Relaxed point defects in Nb4N5 (I4/m)

Each is one defect in a periodic cell, named by the atoms that it adds and removes. Nearby atoms may have rearranged, and its site needn't be the most stable one. Unless it was free, the lattice is the bulk crystal's, which may come from another functional.

Rb in place of one Nb atom (N40Nb31Rb), relaxed in r2SCAN:
72
Lattice="-6.8792 6.8792 0 -6.8792 -6.8792 0 6.8792 0 8.5596" pbc="T T T"
Rb -6.237 -5.039 0.001
N -8.461 -3.981 0.001
N -5.531 -2.63 0.001
Nb -7.591 -2.011 0.001
N -9.635 -1.376 0.001
N -2.759 -1.267 0.001
Nb -11.722 -0.852 0.001
Nb -4.909 -0.636 0.001
N -6.863 -0.033 0.001
Nb -8.823 0.702 0.001
Nb -2.208 0.879 0.001
N -10.788 1.152 0.001
N -4.08 1.449 0.001
Nb -6.123 1.923 0.001
N -8.185 2.705 0.001
N -5.539 4.025 0.001
Nb -7.671 4.82 0.001
N -6.787 6.435 0.001
N -3.448 -3.407 2.132
Nb -5.413 -2.68 2.136
N -0.649 -2.163 2.149
N -4.747 -0.625 2.137
N -8.963 0.601 2.129
N -2.088 0.66 2.132
N -6.232 2.132 2.117
Nb -1.515 2.779 2.136
Nb -5.374 4.162 2.14
Nb -4.079 -5.369 2.175
N -7.511 -2.092 2.152
Nb -9.59 -1.48 2.157
Nb -2.691 -1.485 2.153
Nb -4.152 1.459 2.204
Nb -8.384 2.701 2.17
N -3.459 3.446 2.193
N -4.745 6.239 2.151
N -6.182 -4.602 2.368
Nb -6.171 1.926 4.246
N -4.086 -5.525 4.253
N -1.321 -4.07 4.283
N -5.561 -2.765 4.309
Nb -7.59 -1.957 4.309
Nb -0.71 -1.957 4.253
N -2.801 -1.297 4.271
Nb -4.935 -0.697 4.299
Nb 1.944 -0.697 4.263
N -6.89 -0.01 4.282
N -0.011 -0.01 4.28
Nb -8.836 0.74 4.269
Nb -1.957 0.74 4.292
N -4.087 1.354 4.309
Nb 0.708 1.926 4.316
N -1.321 2.809 4.279
N -5.561 4.114 4.253
N -2.801 5.582 4.291
N -6.182 2.277 6.195
N -2.088 -6.219 6.43
Nb -1.515 -4.1 6.426
N -3.459 -3.433 6.369
Nb -5.374 -2.717 6.423
Nb 1.465 -2.68 6.426
N -0.632 -2.092 6.41
Nb -2.711 -1.48 6.405
N -4.745 -0.64 6.411
N 2.132 -0.625 6.425
N -2.083 0.6 6.433
Nb -4.079 1.51 6.387
Nb 2.727 1.459 6.358
N 0.647 2.132 6.446
Nb -1.505 2.701 6.393
N -3.448 3.473 6.431
N -0.649 4.716 6.413
Nb -2.691 5.394 6.408
